Relaxed surfaces of K3TbCl6 (P21/c)

Miller indices refer to the conventional cell with roughly a = 7.6 Å, b = 7.9 Å, c = 13.0 Å, beta = 124.1°. A slab's termination, or an adsorbate's site, needn't be the most stable one. Unless it was free, the lattice is the bulk crystal's, which may come from another functional.

A (010) slab (24 Cl, 12 K and 4 Tb atoms), relaxed in r2SCAN:
40
Lattice="7.3733 0 0 -0.2845 10.6424 0 0 0 31.8977" pbc="T T F"
Cl 5.931 6.404 8.003
Cl 2.098 4.837 8.72
Cl 6.344 2.863 9.61
K 3.56 7.43 9.57
Tb -0.142 5.335 9.945
K 7.257 0.018 9.996
Cl 0.701 7.866 10.504
K 3.474 3.077 10.795
Cl 5.131 5.789 11.599
Cl 4.544 9.761 11.575
Cl 1.119 4.697 12.306
Cl 1.599 0.755 12.395
K 6.95 7.785 13.377
Cl 4.66 2.41 13.564
Tb 3.401 10.6 13.837
K 3.547 5.261 14.139
Cl 2.505 8.165 14.376
K 0.203 2.656 14.567
Cl 5.586 9.973 15.199
Cl 5.972 6.086 15.854
Cl 2.428 0.764 16.044
Cl 2.042 4.652 16.699
K 3.748 7.978 17.331
Cl 6.334 2.844 17.522
K -0.282 10.582 17.759
Tb 7.23 5.279 18.061
Cl 0.831 7.732 18.334
K 3.406 2.464 18.521
Cl 5.143 6.076 19.502
Cl 4.664 10.018 19.591
Cl 1.587 0.468 20.298
Cl 1 4.439 20.323
K 7.019 8.398 21.103
Cl 4.53 2.545 21.393
K 3.428 5.339 21.902
Tb 3.687 0.014 21.953
K 0.016 2.109 22.328
Cl 2.515 8.184 22.287
Cl 5.643 10.158 23.178
Cl 2.387 1.083 23.895

A (10-1) slab (24 Cl, 12 K and 4 Tb atoms), relaxed in r2SCAN with the first 18 atoms held:
40
Lattice="7.9342 0 0 0 10.6462 0 0 0 30.9199" pbc="T T F"
Cl 6.185 9.905 12.399
Cl 4.417 2.529 12.651
K 0.621 8.01 13.395
Tb 3.967 0.099 13.617
K 3.967 5.422 13.617
K 7.313 2.834 13.84
Cl 3.518 8.314 14.584
Cl 1.749 0.939 14.836
Cl 1.398 4.866 15.151
Cl 5.365 0.753 15.769
Cl 5.716 4.68 16.084
Cl 7.485 7.951 16.336
K 3.346 2.785 17.08
K 0 0.197 17.303
Tb 0 5.52 17.303
K 4.588 8.255 17.525
Cl 0.449 3.09 18.269
Cl 2.218 6.36 18.521
Cl 1.377 4.605 7.88
Cl 5.507 4.978 8.836
Cl 7.559 7.957 9.181
Tb 7.869 5.411 9.836
K 3.264 3.313 9.899
K 0 0.13 10.015
K 4.647 7.736 10.314
Cl 0.31 2.949 10.901
Cl 2.194 6.092 11.22
Cl 2.638 10.066 11.399
Cl 6.585 5.939 12.187
Cl 2.618 10.325 18.733
Cl 6.605 6.199 19.521
Cl 6.161 10.173 19.7
Cl 4.277 2.67 20.019
K 0.68 8.528 20.606
K 3.967 5.489 20.905
K 7.231 2.306 21.021
Tb 3.902 0.208 21.084
Cl 3.592 8.308 21.739
Cl 1.54 0.641 22.084
Cl 5.344 1.014 23.04

A (10-2) slab (24 Cl, 12 K and 4 Tb atoms), relaxed in r2SCAN with the first 14 atoms held:
40
Lattice="7.9342 0 0 0 13.1112 0 0 0 27.5299" pbc="T T F"
K 3.346 6.322 12.126
K 0.621 12.877 12.126
Cl 5.365 3.904 12.184
Cl 6.536 10.46 12.184
Cl 3.518 0.686 12.938
Cl 0.449 7.242 12.938
K 0 4.306 13.765
K 3.967 10.862 13.765
Cl 7.485 1.371 14.592
Cl 4.417 7.926 14.592
Cl 2.569 4.709 15.345
Cl 1.398 11.264 15.345
K 4.588 2.291 15.404
K 7.313 8.847 15.404
K 7.927 0.152 7.981
Cl 4.719 3.363 8.546
Cl 7.547 10.352 8.631
Cl 2.618 0.245 9.378
Cl 1.446 6.974 9.441
K 7.14 4.863 9.719
K 4.633 10.799 9.708
Cl 5.656 7.56 10.202
Cl 6.151 0.574 10.326
Tb 3.993 2.118 10.716
Tb 0.034 8.727 10.734
Cl 1.718 3.441 11.168
Cl 2.198 10.128 11.409
Cl 6.165 5.041 16.121
Cl 5.686 11.728 16.362
Tb 4.001 6.441 16.796
Tb 0.026 13.051 16.813
Cl 2.184 1.483 17.203
Cl 1.688 7.609 17.328
K 0.666 4.37 17.822
K 3.173 10.306 17.811
Cl 5.413 8.195 18.089
Cl 6.585 1.812 18.152
Cl 3.58 4.817 18.898
Cl 0.752 11.806 18.983
K 3.96 1.906 19.549

A (011) slab (24 Cl, 12 K and 4 Tb atoms), relaxed in r2SCAN with the first 16 atoms held:
40
Lattice="7.3733 0 0 -0.2845 13.2745 0 0 0 28.282" pbc="T T F"
K 7.22 4.663 12.012
Cl 6.33 11.513 12.068
Cl 2.446 9.086 12.256
Cl 5.855 7.471 12.438
Cl 2.785 5.413 12.789
K 3.391 12.043 13.008
Cl 1.383 1.155 13.221
K 3.829 2.847 14.141
K 0 9.484 14.141
Cl 6.275 4.54 15.061
K 3.982 6.926 15.274
Cl 4.873 0.281 15.493
Cl 1.518 11.498 15.844
Cl 4.927 9.883 16.025
Cl 1.044 7.456 16.214
K 0.438 1.031 16.27
K 3.801 11.272 8.075
Cl 6.144 0.019 8.681
Cl 4.675 8.702 9.057
K 3.94 2.348 9.265
Cl 1.476 6.685 9.546
Cl 0.988 2.687 9.843
Cl 4.999 5.098 9.781
Cl 1.964 12.415 10.08
K 0.041 9.223 10.288
Tb 3.658 7.039 10.893
Tb 0.125 0.502 10.959
Cl 5.33 1.689 11.857
Cl 2.291 3.971 16.392
Tb 3.673 11.881 17.344
Tb 0.17 5.209 17.352
Cl 5.381 6.512 18.135
K -0.18 9.222 18.348
Cl 3.023 0.934 18.351
Cl 6.805 2.913 18.582
Cl 5.874 12.028 18.808
K 3.865 3.946 18.964
Cl 2.332 10.814 19.375
Cl 1.467 5.864 19.518
K 0.948 0.108 20.224

A (11-1) slab (24 Cl, 12 K and 4 Tb atoms), relaxed in r2SCAN with the first 10 atoms held:
40
Lattice="10.6462 0 0 0.1971 10.8295 0 0 0 26.0161" pbc="T T F"
Cl 2.892 0.329 11.322
K 2.785 8.227 12.422
K 2.834 3.115 12.748
Cl 6.36 10.034 12.711
Cl 0.753 5.855 12.836
Cl 10.288 9.991 13.18
K 8.01 1.902 13.268
Cl 4.68 5.812 13.305
K 8.255 7.619 13.594
Cl 7.951 4.688 14.694
Cl 9.559 5.08 7.889
Cl 5.001 1.178 7.972
K 8.194 7.865 8.46
K 7.707 2.731 8.582
Cl 5.123 8.407 9.538
Cl 8.112 10.671 9.531
Cl 0.549 7.864 9.721
Cl 2.378 4.427 9.84
K 0.163 0.028 10.274
Tb 5.321 0.085 10.287
Tb 10.635 5.346 10.321
K 5.161 5.463 10.365
Cl 9.893 2.859 10.935
Cl 8.113 6.089 10.944
Cl 5.875 2.574 11.138
Cl 4.968 2.442 14.878
Cl 0.95 2.158 15.081
Cl 2.928 9.757 15.073
Tb 5.522 4.931 15.729
K 10.68 4.989 15.742
K 5.879 10.383 15.651
Tb 0.405 10.5 15.695
Cl 8.465 0.589 16.176
Cl 10.491 7.982 16.296
Cl 2.928 5.175 16.485
Cl 5.917 7.439 16.478
K 3.136 2.286 17.434
K 2.847 7.981 17.556
Cl 5.842 3.839 18.044
Cl 1.481 10.766 18.127
